Relaxed structures: Fm-3m SrCl2(111) on P21/c Ba2Bi2O5(10-1)

6 cells of SrCl2(111) on 2 of Ba2Bi2O5(10-1), with [1-21] along [101]; the film is strained by +2.1% and +1.1% in the plane and −1.8% along its normal. The learned potential PET-MAD placed the film on the substrate, for up to three pairs of terminations. DFT then relaxed up to 6 Å on each side of the interface, with the rest of the substrate held and the rest of the film rigid, and the same atoms of each slab alone.

The interface (32 Ba, 32 Bi, 60 Cl, 80 O and 30 Sr atoms), relaxed in r2SCAN+rVV10:
234
Lattice="0 8.6203 0 -15.0854 0 0 0 0 53.76" pbc="T T F"
Ba -14.425 6.762 7.398
Ba -6.883 6.762 7.398
O -13.626 0.677 7.515
O -6.083 0.677 7.515
Bi -12.606 2.457 7.627
Bi -5.064 2.457 7.627
O -12.108 6.426 7.916
O -4.565 6.426 7.916
O -14.767 3.999 8.017
O -7.225 3.999 8.017
O -10.822 1.748 8.491
O -3.279 1.748 8.491
Bi -10.497 5.367 8.552
Bi -2.954 5.367 8.552
Ba -8.325 1.452 8.75
Ba -0.782 1.452 8.75
O -9.222 7.023 8.733
O -1.679 7.023 8.733
Ba -11.903 8.35 9.713
Ba -4.361 8.35 9.713
O -13.092 2.577 9.761
O -5.549 2.577 9.761
Bi -14.252 4.322 10.061
Bi -6.71 4.322 10.061
O -14.457 8.157 10.222
O -6.914 8.157 10.222
O -11.159 5.553 10.551
O -3.616 5.553 10.551
O -8.246 3.179 10.863
O -0.703 3.179 10.863
Bi -8.463 7.065 11.037
Bi -0.92 7.065 11.037
O -9.583 0.195 11.317
O -2.04 0.195 11.317
Ba -10.777 2.9 11.29
Ba -3.234 2.9 11.29
Ba -14.504 1.342 12.396
Ba -6.961 1.342 12.396
O -13.316 4.078 12.356
O -5.773 4.078 12.356
Bi -12.237 5.858 12.628
Bi -4.694 5.858 12.628
O -11.979 1.109 12.78
O -4.436 1.109 12.78
O -7.543 7.272 13.115
O 0 7.272 13.115
O -10.649 4.816 13.449
O -3.107 4.816 13.449
Bi -10.391 0.066 13.601
Bi -2.849 0.066 13.601
Ba -8.124 4.582 13.833
Ba -0.582 4.582 13.833
O -9.313 1.847 13.873
O -1.77 1.847 13.873
Ba -11.896 3.003 14.936
Ba -4.353 3.003 14.936
O -13.084 5.739 14.896
O -5.541 5.739 14.896
Bi -14.163 7.52 15.168
Bi -6.62 7.52 15.168
O -14.421 2.77 15.32
O -6.878 2.77 15.32
O -11.314 0.313 15.654
O -3.771 0.313 15.654
O -8.207 6.477 15.989
O -0.665 6.477 15.989
Bi -8.466 1.727 16.141
Bi -0.923 1.727 16.141
O -9.544 3.508 16.413
O -2.001 3.508 16.413
Ba -10.732 6.244 16.373
Ba -3.19 6.244 16.373
O -13.316 7.401 17.436
O -5.773 7.401 17.436
Ba -14.504 4.665 17.476
Ba -6.961 4.665 17.476
Bi -12.237 0.561 17.708
Bi -4.694 0.561 17.708
O -11.979 4.432 17.859
O -4.436 4.432 17.859
O -7.543 1.975 18.194
O 0 1.975 18.194
O -10.649 8.138 18.529
O -3.107 8.138 18.529
Bi -10.391 3.389 18.681
Bi -2.849 3.389 18.681
Ba -8.124 7.905 18.912
Ba -0.582 7.905 18.912
O -9.313 5.169 18.953
O -1.77 5.169 18.953
O -13.084 0.442 19.975
O -5.541 0.442 19.975
Ba -11.896 6.326 20.016
Ba -4.353 6.326 20.016
Bi -14.163 2.222 20.247
Bi -6.62 2.222 20.247
O -14.421 6.093 20.399
O -6.878 6.093 20.399
O -11.314 3.636 20.734
O -3.771 3.636 20.734
O -8.207 1.179 21.069
O -0.665 1.179 21.069
Bi -8.466 5.05 21.221
Bi -0.923 5.05 21.221
O -9.476 6.854 21.442
O -1.906 6.874 21.415
Ba -10.748 0.839 21.532
Ba -3.183 0.948 21.471
O -13.354 2.05 22.522
O -5.766 2.061 22.485
Ba -14.555 7.972 22.535
Ba -6.938 7.964 22.457
Bi -4.711 3.831 22.785
O -4.435 7.681 22.806
Bi -12.207 3.768 22.855
O -7.143 5.372 23.149
O -12.058 7.661 23.091
O -14.937 5.33 23.293
O -10.737 2.6 23.735
O -3.143 2.789 23.685
Bi -2.906 6.635 23.686
Ba -8.109 2.447 24.048
Bi -10.497 6.548 23.964
Ba -0.541 2.571 24.082
O -1.886 8.466 24.075
O -9.633 8.453 24.449
O -6.973 0.16 25.015
Ba -4.57 0.803 25.115
O -13.103 3.691 25.061
O -5.692 3.668 25.064
Ba -12.219 0.706 25.181
Bi -6.823 5.435 25.212
O -8.682 4.619 25.347
Bi -14.198 5.47 25.312
O -14.708 0.585 25.458
O -3.611 6.874 25.678
O -11.344 6.46 25.874
O -0.791 4.507 25.974
Ba -3.21 4.205 26.109
Bi -1.391 8.386 26.23
Bi -8.522 8.416 26.292
Ba -10.727 3.923 26.415
O -2.553 1.456 26.786
O -8.808 1.784 26.773
Cl -5.72 0.424 28.277
Cl -11.322 0.569 28.25
Cl -13.213 4.848 28.462
Cl -8.298 5.083 28.491
Cl -0.476 0.416 29.047
Cl -3.239 4.801 29.023
Sr -8.199 2.109 29.143
Sr -3.096 1.746 29.236
Sr -10.796 6.463 29.496
Sr -0.64 6.178 29.649
Sr -5.804 6.335 29.634
Sr -13.283 2.05 29.725
Cl -10.717 3.431 30.315
Cl -5.848 3.382 30.382
Cl -8.351 7.941 30.352
Cl -0.616 3.419 30.526
Cl -3.272 7.708 30.482
Cl -13.189 7.608 30.618
Cl -3.212 2.013 32.408
Cl -8.277 2.024 32.489
Cl -10.687 6.278 32.46
Cl -5.783 6.322 32.499
Cl -0.722 6.319 32.536
Cl -13.241 2.007 32.576
Sr -10.761 3.444 33.455
Sr -5.732 3.444 33.455
Sr -0.704 3.444 33.455
Sr -13.275 7.754 33.455
Sr -8.246 7.754 33.455
Sr -3.218 7.754 33.455
Cl -10.761 0.567 34.421
Cl -5.732 0.567 34.421
Cl -0.704 0.567 34.421
Cl -13.275 4.878 34.421
Cl -8.247 4.878 34.421
Cl -3.218 4.878 34.421
Cl -10.761 3.447 36.438
Cl -5.732 3.447 36.438
Cl -0.704 3.447 36.438
Cl -13.275 7.757 36.438
Cl -8.247 7.757 36.438
Cl -3.218 7.757 36.438
Sr -10.761 0.57 37.404
Sr -5.732 0.57 37.404
Sr -0.704 0.57 37.404
Sr -13.275 4.88 37.404
Sr -8.246 4.88 37.404
Sr -3.218 4.88 37.404
Cl -13.275 2.004 38.37
Cl -8.247 2.004 38.37
Cl -3.218 2.004 38.37
Cl -10.761 6.314 38.37
Cl -5.732 6.314 38.37
Cl -0.704 6.314 38.37
Cl -10.761 0.573 40.387
Cl -5.732 0.573 40.387
Cl -0.704 0.573 40.387
Cl -13.275 4.883 40.387
Cl -8.247 4.883 40.387
Cl -3.218 4.883 40.387
Sr -13.275 2.007 41.352
Sr -8.246 2.007 41.352
Sr -3.218 2.007 41.352
Sr -10.761 6.317 41.352
Sr -5.732 6.317 41.352
Sr -0.704 6.317 41.352
Cl -10.762 3.443 42.31
Cl -5.733 3.443 42.31
Cl -0.705 3.443 42.31
Cl -13.276 7.753 42.31
Cl -8.248 7.753 42.31
Cl -3.219 7.753 42.31
Cl -13.281 2.029 44.317
Cl -8.253 2.029 44.317
Cl -3.224 2.029 44.317
Cl -10.767 6.339 44.317
Cl -5.738 6.339 44.317
Cl -0.71 6.339 44.317
Sr -10.769 3.466 45.272
Sr -5.741 3.466 45.272
Sr -0.712 3.466 45.272
Sr -13.283 7.777 45.272
Sr -8.255 7.777 45.272
Sr -3.226 7.777 45.272
Cl -10.764 0.591 46.325
Cl -5.736 0.591 46.325
Cl -0.708 0.591 46.325
Cl -13.279 4.901 46.325
Cl -8.25 4.901 46.325
Cl -3.222 4.901 46.325

The strained slab of Fm-3m SrCl2(111) alone (60 Cl and 30 Sr atoms), relaxed in r2SCAN+rVV10:
90
Lattice="0 8.6203 0 -15.0854 0 0 0 0 32" pbc="T T F"
Cl -10.762 0.541 7.079
Cl -5.733 0.541 7.079
Cl -0.705 0.541 7.079
Cl -13.276 4.851 7.079
Cl -8.247 4.851 7.079
Cl -3.219 4.851 7.079
Sr -13.277 1.981 8.133
Sr -8.249 1.981 8.133
Sr -3.22 1.981 8.133
Sr -10.763 6.291 8.133
Sr -5.734 6.291 8.133
Sr -0.706 6.291 8.133
Cl -10.762 3.415 9.086
Cl -5.734 3.415 9.086
Cl -0.706 3.415 9.086
Cl -13.277 7.725 9.086
Cl -8.248 7.725 9.086
Cl -3.22 7.725 9.086
Cl -13.274 2 11.095
Cl -8.245 2 11.095
Cl -3.217 2 11.095
Cl -10.759 6.31 11.095
Cl -5.731 6.31 11.095
Cl -0.702 6.31 11.095
Sr -10.76 3.434 12.051
Sr -5.731 3.434 12.051
Sr -0.703 3.434 12.051
Sr -13.274 7.745 12.051
Sr -8.245 7.745 12.051
Sr -3.217 7.745 12.051
Cl -10.76 0.558 13.017
Cl -5.731 0.558 13.017
Cl -0.703 0.558 13.017
Cl -13.274 4.868 13.017
Cl -8.246 4.868 13.017
Cl -3.217 4.868 13.017
Cl -10.76 3.437 15.034
Cl -5.731 3.437 15.034
Cl -0.703 3.437 15.034
Cl -13.274 7.748 15.034
Cl -8.246 7.748 15.034
Cl -3.217 7.748 15.034
Sr -10.76 0.561 16
Sr -5.731 0.561 16
Sr -0.703 0.561 16
Sr -13.274 4.871 16
Sr -8.245 4.871 16
Sr -3.217 4.871 16
Cl -13.274 1.995 16.965
Cl -8.246 1.995 16.965
Cl -3.217 1.995 16.965
Cl -10.76 6.305 16.965
Cl -5.731 6.305 16.965
Cl -0.703 6.305 16.965
Cl -10.76 0.564 18.983
Cl -5.731 0.564 18.983
Cl -0.703 0.564 18.983
Cl -13.274 4.874 18.983
Cl -8.246 4.874 18.983
Cl -3.217 4.874 18.983
Sr -13.274 1.998 19.948
Sr -8.245 1.998 19.948
Sr -3.217 1.998 19.948
Sr -10.76 6.308 19.948
Sr -5.731 6.308 19.948
Sr -0.703 6.308 19.948
Cl -10.761 3.433 20.906
Cl -5.732 3.433 20.906
Cl -0.704 3.433 20.906
Cl -13.275 7.744 20.906
Cl -8.247 7.744 20.906
Cl -3.218 7.744 20.906
Cl -13.28 2.02 22.913
Cl -8.252 2.02 22.913
Cl -3.223 2.02 22.913
Cl -10.766 6.33 22.913
Cl -5.737 6.33 22.913
Cl -0.709 6.33 22.913
Sr -10.768 3.457 23.867
Sr -5.74 3.457 23.867
Sr -0.711 3.457 23.867
Sr -13.282 7.768 23.867
Sr -8.254 7.768 23.867
Sr -3.225 7.768 23.867
Cl -10.764 0.582 24.921
Cl -5.735 0.582 24.921
Cl -0.707 0.582 24.921
Cl -13.278 4.892 24.921
Cl -8.249 4.892 24.921
Cl -3.221 4.892 24.921
